Relaxed structures from a DFT study of AlN (P63mc); wurtzite structure, in shear on (0001) along [2-1-10]

They can include metastable forms, forms that only their symmetry keeps from distorting, and reference structures, such as a clean host or a free molecule. Many lattices were held, and may come from another functional.

The crystal (AlN), relaxed in r2SCAN with its shear strain held at 1.4% and its other strains free:
{"group": "Cc", "cell": {"a": 3.104, "b": 5.378, "c": 4.976, "beta": 90.8}, "sites": [["Al", "4a", 0.4992, 0.1667, 0.0023], ["N", "4a", 0.0008, 0.3334, 0.1207]]}

The crystal (AlN), relaxed in r2SCAN with its shear strain held at 3.5% and its other strains free:
{"group": "Cc", "cell": {"a": 3.101, "b": 5.379, "c": 4.982, "beta": 92.0}, "sites": [["Al", "4a", 0.4981, 0.1666, 0.0021], ["N", "4a", 0.0019, 0.3336, 0.1209]]}

The crystal (AlN), relaxed in r2SCAN with its shear strain held at 7% and its other strains free:
{"group": "Cc", "cell": {"a": 3.091, "b": 5.384, "c": 5.002, "beta": 93.99}, "sites": [["Al", "4a", 0.4962, 0.1666, 0.0014], ["N", "4a", 0.0038, 0.3346, 0.1216]]}

The crystal (AlN), relaxed in r2SCAN with its shear strain held at 10.5% and its other strains free:
{"group": "Cc", "cell": {"a": 3.077, "b": 5.39, "c": 5.03, "beta": 95.96}, "sites": [["Al", "4a", 0.006, 0.3335, 0.4995], ["N", "4a", 0.494, 0.164, 0.3775]]}

The crystal (AlN), relaxed in r2SCAN with its shear strain held at 14% and its other strains free:
{"group": "Cc", "cell": {"a": 3.057, "b": 5.397, "c": 5.069, "beta": 97.9}, "sites": [["Al", "4a", 0.4916, 0.1663, 0.9992], ["N", "4a", 0.0084, 0.3375, 0.1238]]}

The crystal (AlN), relaxed in r2SCAN with its shear strain held at 17.5% and its other strains free:
{"group": "Cc", "cell": {"a": 3.033, "b": 5.407, "c": 5.113, "beta": 99.81}, "sites": [["Al", "4a", 0.0111, 0.3338, 0.5024], ["N", "4a", 0.4889, 0.1603, 0.3746]]}

The crystal (AlN), relaxed in r2SCAN with its shear strain held at 21% and its other strains free:
{"group": "Cc", "cell": {"a": 3.007, "b": 5.416, "c": 5.16, "beta": 101.68}, "sites": [["Al", "4a", 0.0142, 0.3338, 0.5041], ["N", "4a", 0.4858, 0.1579, 0.3729]]}

The crystal (AlN), relaxed in r2SCAN with its shear strain held at 24.5% and its other strains free:
{"group": "Cc", "cell": {"a": 2.979, "b": 5.426, "c": 5.208, "beta": 103.53}, "sites": [["Al", "4a", 0.4821, 0.1663, 0.9938], ["N", "4a", 0.0179, 0.3446, 0.1292]]}

The crystal (AlN), relaxed in r2SCAN with its shear strain held at 28% and its other strains free:
{"group": "Cc", "cell": {"a": 2.948, "b": 5.434, "c": 5.257, "beta": 105.37}, "sites": [["Al", "4a", 0.4774, 0.1664, 0.9915], ["N", "4a", 0.0226, 0.3472, 0.1315]]}

The crystal (AlN), relaxed in r2SCAN with its shear strain held at 31.5% and its other strains free:
{"group": "Cc", "cell": {"a": 2.914, "b": 5.442, "c": 5.241, "beta": 104.89}, "sites": [["Al", "4a", 0.2327, 0.0835, 0.0113], ["N", "4a", 0.1443, 0.4002, 0.8657]]}

The crystal (AlN), relaxed in r2SCAN with its shear strain held at 26.11% and its other strains free:
{"group": "Cc", "cell": {"a": 2.964, "b": 5.43, "c": 5.231, "beta": 104.38}, "sites": [["Al", "4a", 0.48, 0.1663, 0.9928], ["N", "4a", 0.02, 0.3458, 0.1302]]}

The crystal (AlN), relaxed in PBEsol with its shear strain held at 1.4% and its other strains free:
{"group": "Cc", "cell": {"a": 3.114, "b": 5.395, "c": 4.986, "beta": 90.8}, "sites": [["Al", "4a", 0.4992, 0.1666, 0.0025], ["N", "4a", 0.0008, 0.3334, 0.1205]]}

The crystal (AlN), relaxed in PBEsol with its shear strain held at 3.5% and its other strains free:
{"group": "Cc", "cell": {"a": 3.111, "b": 5.396, "c": 4.992, "beta": 92.0}, "sites": [["Al", "4a", 0.002, 0.3334, 0.4977], ["N", "4a", 0.498, 0.1664, 0.3793]]}

The crystal (AlN), relaxed in PBEsol with its shear strain held at 7% and its other strains free:
{"group": "Cc", "cell": {"a": 3.1, "b": 5.4, "c": 5.012, "beta": 93.99}, "sites": [["Al", "4a", 0.0041, 0.3335, 0.4985], ["N", "4a", 0.4959, 0.1655, 0.3785]]}

The crystal (AlN), relaxed in PBEsol with its shear strain held at 10.5% and its other strains free:
{"group": "Cc", "cell": {"a": 3.084, "b": 5.406, "c": 5.042, "beta": 95.96}, "sites": [["Al", "4a", 0.4935, 0.1664, 0.0005], ["N", "4a", 0.0065, 0.3359, 0.1225]]}

The crystal (AlN), relaxed in PBEsol with its shear strain held at 14% and its other strains free:
{"group": "Cc", "cell": {"a": 3.063, "b": 5.414, "c": 5.08, "beta": 97.9}, "sites": [["Al", "4a", 0.009, 0.3336, 0.5009], ["N", "4a", 0.491, 0.1622, 0.3761]]}

The crystal (AlN), relaxed in PBEsol with its shear strain held at 17.5% and its other strains free:
{"group": "Cc", "cell": {"a": 3.039, "b": 5.423, "c": 5.124, "beta": 99.8}, "sites": [["Al", "4a", 0.4881, 0.1663, 0.9974], ["N", "4a", 0.0119, 0.3399, 0.1256]]}

The crystal (AlN), relaxed in PBEsol with its shear strain held at 21% and its other strains free:
{"group": "Cc", "cell": {"a": 3.011, "b": 5.432, "c": 5.172, "beta": 101.68}, "sites": [["Al", "4a", 0.4847, 0.1663, 0.9955], ["N", "4a", 0.0153, 0.3423, 0.1275]]}

The crystal (AlN), relaxed in PBEsol with its shear strain held at 28% and its other strains free:
{"group": "Cc", "cell": {"a": 2.949, "b": 5.449, "c": 5.267, "beta": 105.37}, "sites": [["Al", "4a", 0.0245, 0.3335, 0.5092], ["N", "4a", 0.4755, 0.1526, 0.3678]]}

The crystal (AlN), relaxed in PBEsol with its shear strain held at 24.5% and its other strains free:
{"group": "Cc", "cell": {"a": 2.981, "b": 5.441, "c": 5.22, "beta": 103.53}, "sites": [["Al", "4a", 0.4805, 0.1663, 0.9933], ["N", "4a", 0.0195, 0.3448, 0.1297]]}

The crystal (AlN), relaxed in PBEsol with its shear strain held at 31.5% and its other strains free:
{"group": "Cc", "cell": {"a": 2.915, "b": 5.454, "c": 5.249, "beta": 104.84}, "sites": [["Al", "4a", 0.2311, 0.0834, 0.0122], ["N", "4a", 0.1459, 0.4, 0.8648]]}

The crystal (AlN), relaxed in RPBE with its shear strain held at 1.4% and its other strains free:
{"group": "Cc", "cell": {"a": 3.145, "b": 5.449, "c": 5.046, "beta": 90.8}, "sites": [["Al", "4a", 0.4992, 0.1666, 0.0022], ["N", "4a", 0.0008, 0.3334, 0.1208]]}

The crystal (AlN), relaxed in RPBE with its shear strain held at 3.5% and its other strains free:
{"group": "Cc", "cell": {"a": 3.142, "b": 5.45, "c": 5.051, "beta": 92.0}, "sites": [["Al", "4a", 0.4981, 0.1666, 0.002], ["N", "4a", 0.0019, 0.3336, 0.121]]}

The crystal (AlN), relaxed in RPBE with its shear strain held at 7% and its other strains free:
{"group": "Cc", "cell": {"a": 3.132, "b": 5.454, "c": 5.071, "beta": 93.99}, "sites": [["Al", "4a", 0.4962, 0.1665, 0.0014], ["N", "4a", 0.0038, 0.3345, 0.1216]]}

The crystal (AlN), relaxed in RPBE with its shear strain held at 10.5% and its other strains free:
{"group": "Cc", "cell": {"a": 3.117, "b": 5.46, "c": 5.101, "beta": 95.96}, "sites": [["Al", "4a", 0.4941, 0.1664, 0.0004], ["N", "4a", 0.0059, 0.3359, 0.1226]]}

The crystal (AlN), relaxed in RPBE with its shear strain held at 14% and its other strains free:
{"group": "Cc", "cell": {"a": 3.097, "b": 5.469, "c": 5.139, "beta": 97.9}, "sites": [["Al", "4a", 0.0082, 0.3337, 0.5008], ["N", "4a", 0.4918, 0.1623, 0.3762]]}

The crystal (AlN), relaxed in RPBE with its shear strain held at 17.5% and its other strains free:
{"group": "Cc", "cell": {"a": 3.074, "b": 5.478, "c": 5.183, "beta": 99.81}, "sites": [["Al", "4a", 0.0109, 0.3338, 0.5023], ["N", "4a", 0.4891, 0.1602, 0.3747]]}

The crystal (AlN), relaxed in RPBE with its shear strain held at 21% and its other strains free:
{"group": "Cc", "cell": {"a": 3.048, "b": 5.488, "c": 5.231, "beta": 101.68}, "sites": [["Al", "4a", 0.4861, 0.1661, 0.9959], ["N", "4a", 0.0139, 0.3421, 0.1271]]}

The crystal (AlN), relaxed in RPBE with its shear strain held at 24.5% and its other strains free:
{"group": "Cc", "cell": {"a": 3.019, "b": 5.498, "c": 5.28, "beta": 103.54}, "sites": [["Al", "4a", 0.0176, 0.3339, 0.506], ["N", "4a", 0.4824, 0.1553, 0.371]]}

The crystal (AlN), relaxed in RPBE with its shear strain held at 28% and its other strains free:
{"group": "Cc", "cell": {"a": 2.988, "b": 5.507, "c": 5.329, "beta": 105.37}, "sites": [["Al", "4a", 0.4778, 0.1662, 0.9917], ["N", "4a", 0.0222, 0.3472, 0.1313]]}

The crystal (AlN), relaxed in RPBE with its shear strain held at 31.5% and its other strains free:
{"group": "Cc", "cell": {"a": 2.954, "b": 5.514, "c": 5.314, "beta": 104.89}, "sites": [["Al", "4a", 0.233, 0.0838, 0.0111], ["N", "4a", 0.144, 0.4003, 0.8659]]}

The crystal (AlN), relaxed in RPBE with its shear strain held at 29.75% and its other strains free:
{"group": "Cc", "cell": {"a": 2.971, "b": 5.511, "c": 5.345, "beta": 105.97}, "sites": [["Al", "4a", 0.2652, 0.0838, 0.9904], ["N", "4a", 0.3578, 0.4015, 0.1326]]}

The crystal (AlN), relaxed in RPBE with its shear strain held at 26.28% and its other strains free:
{"group": "Cc", "cell": {"a": 3.003, "b": 5.503, "c": 5.305, "beta": 104.47}, "sites": [["Al", "4a", 0.4801, 0.1661, 0.9928], ["N", "4a", 0.0199, 0.346, 0.1302]]}
